Relaxed structures: Ru(0001) on Nb2O5(111) (B-type pentoxide structure)

The metal film is strained to fit the substrate, and the learned potential PET-MAD placed it. DFT then relaxed the substrate's upper half and the film's two nearest planes, with the rest of the film rigid.

The substrate's slab alone (12 Nb and 30 O atoms), relaxed in r2SCAN+rVV10:
42
Lattice="6.8354 0 0 -0.386 7.3714 0 0 0 28.5571" pbc="T T F"
O 2.577 1.034 5.5
O -0.003 7.089 5.931
O 2.406 4.895 5.97
O 0.567 2.934 6.226
Nb 2.459 2.632 6.434
O 4.447 2.813 6.386
Nb 2.106 6.618 6.453
O 3.912 7.046 7.075
O 5.759 5.018 7.196
Nb 5.933 3.211 7.415
Nb 5.808 6.946 7.417
O 1.11 6.429 7.998
O 2.33 2.026 8.12
O 6.578 1.318 8.31
O 0.539 3.811 9.027
O 4.784 3.158 9.089
O 5.743 6.174 9.511
Nb 0.945 5.501 9.843
O 2.858 5.498 9.834
Nb 1.108 1.869 9.9
O 1.449 0.139 10.266
O 4.326 0.739 10.394
O 2.54 2.739 10.818
Nb 4.466 2.767 10.798
Nb 4.308 6.38 10.761
O 6.453 2.145 11.059
O 0.552 5.084 11.577
O 4.825 4.436 11.658
O 5.582 6.907 12.324
O 2.988 6.205 12.494
O 4.385 1.834 12.813
O 1.5 1.317 13.06
Nb 6.372 1.259 13.241
Nb 6.259 5.027 13.27
O 6.451 3.248 13.586
Nb 2.967 1.804 14.022
Nb 2.87 5.741 14.194
O 0.882 5.635 14.263
O 4.731 5.367 14.414
O 2.748 3.565 14.53
O 6.16 0.816 14.879
O 3.215 0.166 15

The substrate's slab alone (12 Nb and 30 O atoms), relaxed in r2SCAN+rVV10:
42
Lattice="6.8354 0 0 -0.386 7.3714 0 0 0 28.5571" pbc="T T F"
O 2.577 1.034 5.5
O -0.003 7.089 5.931
O 2.406 4.895 5.97
O 0.567 2.934 6.226
Nb 2.459 2.632 6.434
O 4.447 2.813 6.386
Nb 2.106 6.618 6.453
O 3.912 7.046 7.075
O 5.759 5.018 7.196
Nb 5.933 3.211 7.415
Nb 5.808 6.946 7.417
O 1.11 6.429 7.998
O 2.33 2.026 8.12
O 6.578 1.318 8.31
O 0.539 3.811 9.027
O 4.784 3.158 9.089
O 5.743 6.174 9.511
Nb 0.945 5.501 9.843
O 2.858 5.498 9.834
Nb 1.108 1.869 9.9
O 1.449 0.139 10.266
O 4.326 0.739 10.394
O 2.508 2.763 10.799
Nb 4.433 2.789 10.805
Nb 4.301 6.391 10.778
O 6.468 2.093 11.146
O 4.844 4.451 11.64
O 0.597 5.1 11.578
O 5.647 6.942 12.351
O 3.058 6.23 12.551
O 4.264 1.844 12.651
Nb 6.413 1.336 13.232
Nb 6.306 5.069 13.257
O 6.466 3.256 13.471
O 1.468 1.226 13.579
Nb 3.279 1.651 14.197
Nb 2.94 5.636 14.238
O 0.944 5.466 14.293
O 4.829 5.341 14.444
O 5.387 1.184 14.714
O 2.982 3.377 14.685
O 2.814 7.244 15.16

The strained film alone (32 Ru atoms), relaxed in r2SCAN+rVV10:
32
Lattice="6.8354 0 0 -0.386 7.3714 0 0 0 28.5571" pbc="T T F"
Ru 0.873 0.124 17.185
Ru 3.388 1.045 17.185
Ru 5.903 1.967 17.185
Ru 1.582 2.888 17.185
Ru 4.097 3.809 17.185
Ru -0.223 4.731 17.185
Ru 2.292 5.652 17.185
Ru 4.807 6.574 17.185
Ru 4.881 0.753 19.233
Ru 0.561 1.674 19.233
Ru 3.076 2.596 19.233
Ru 5.591 3.517 19.233
Ru 1.27 4.439 19.233
Ru 3.785 5.36 19.233
Ru 6.3 6.282 19.233
Ru 1.98 7.203 19.233
Ru 0.861 0.136 21.361
Ru 3.376 1.057 21.361
Ru 5.891 1.979 21.361
Ru 1.57 2.9 21.361
Ru 4.085 3.821 21.361
Ru -0.235 4.743 21.361
Ru 2.28 5.664 21.361
Ru 4.795 6.586 21.361
Ru 4.816 0.75 23.489
Ru 0.495 1.671 23.489
Ru 3.01 2.593 23.489
Ru 5.525 3.514 23.489
Ru 1.205 4.436 23.489
Ru 3.72 5.357 23.489
Ru 6.235 6.278 23.489
Ru 1.915 7.2 23.489
